Relaxed crystal structures

Rb2AgLuCl6 (Fm-3m), relaxed in HSE06:
{"group": "Fm-3m", "cell": {"a": 10.639}, "sites": [["Rb", "8c", 0.25, 0.25, 0.25], ["Ag", "4a", 0, 0, 0], ["Lu", "4b", 0.5, 0.5, 0.5], ["Cl", "24e", 0.2575, 0, 0]]}

Rb2AgBiBr6 (Fm-3m), relaxed in HSE06:
{"group": "Fm-3m", "cell": {"a": 11.346}, "sites": [["Rb", "8c", 0.25, 0.25, 0.25], ["Ag", "4a", 0, 0, 0], ["Bi", "4b", 0.5, 0.5, 0.5], ["Br", "24e", 0.2495, 0, 0]]}

Rb2AgBiI6 (Fm-3m), relaxed in HSE06:
{"group": "Fm-3m", "cell": {"a": 12.12}, "sites": [["Rb", "8c", 0.25, 0.25, 0.25], ["Ag", "4a", 0, 0, 0], ["Bi", "4b", 0.5, 0.5, 0.5], ["I", "24e", 0.2477, 0, 0]]}

Rb6Ag2OS (Fm-3m), relaxed in HSE06:
{"group": "Fm-3m", "cell": {"a": 11.958}, "sites": [["Ag", "8c", 0.25, 0.25, 0.25], ["S", "4a", 0, 0, 0], ["O", "4b", 0.5, 0.5, 0.5], ["Rb", "24e", 0.267, 0, 0]]}

Rb3AgO (Pm-3m), relaxed in HSE06:
{"group": "Pm-3m", "cell": {"a": 5.626}, "sites": [["Ag", "1a", 0, 0, 0], ["O", "1b", 0.5, 0.5, 0.5], ["Rb", "3c", 0, 0.5, 0.5]]}

Rb2AgMoI6 (Fm-3m), relaxed in HSE06:
{"group": "Fm-3m", "cell": {"a": 11.629}, "sites": [["Rb", "8c", 0.25, 0.25, 0.25], ["Ag", "4a", 0, 0, 0], ["Mo", "4b", 0.5, 0.5, 0.5], ["I", "24e", 0.2574, 0, 0]]}

Rb2AgLuI6 (Fm-3m), relaxed in HSE06:
{"group": "Fm-3m", "cell": {"a": 12.01}, "sites": [["Rb", "8c", 0.25, 0.25, 0.25], ["Ag", "4a", 0, 0, 0], ["Lu", "4b", 0.5, 0.5, 0.5], ["I", "24e", 0.2527, 0, 0]]}

Rb2AgLaBr6 (Fm-3m), relaxed in HSE06:
{"group": "Fm-3m", "cell": {"a": 11.535}, "sites": [["Rb", "8c", 0.25, 0.25, 0.25], ["Ag", "4a", 0, 0, 0], ["La", "4b", 0.5, 0.5, 0.5], ["Br", "24e", 0.2478, 0, 0]]}

AgTaXe2I6 (Fm-3m), relaxed in HSE06:
{"group": "Fm-3m", "cell": {"a": 11.824}, "sites": [["Xe", "8c", 0.25, 0.25, 0.25], ["Ag", "4a", 0, 0, 0], ["Ta", "4b", 0.5, 0.5, 0.5], ["I", "24e", 0.2674, 0, 0]]}
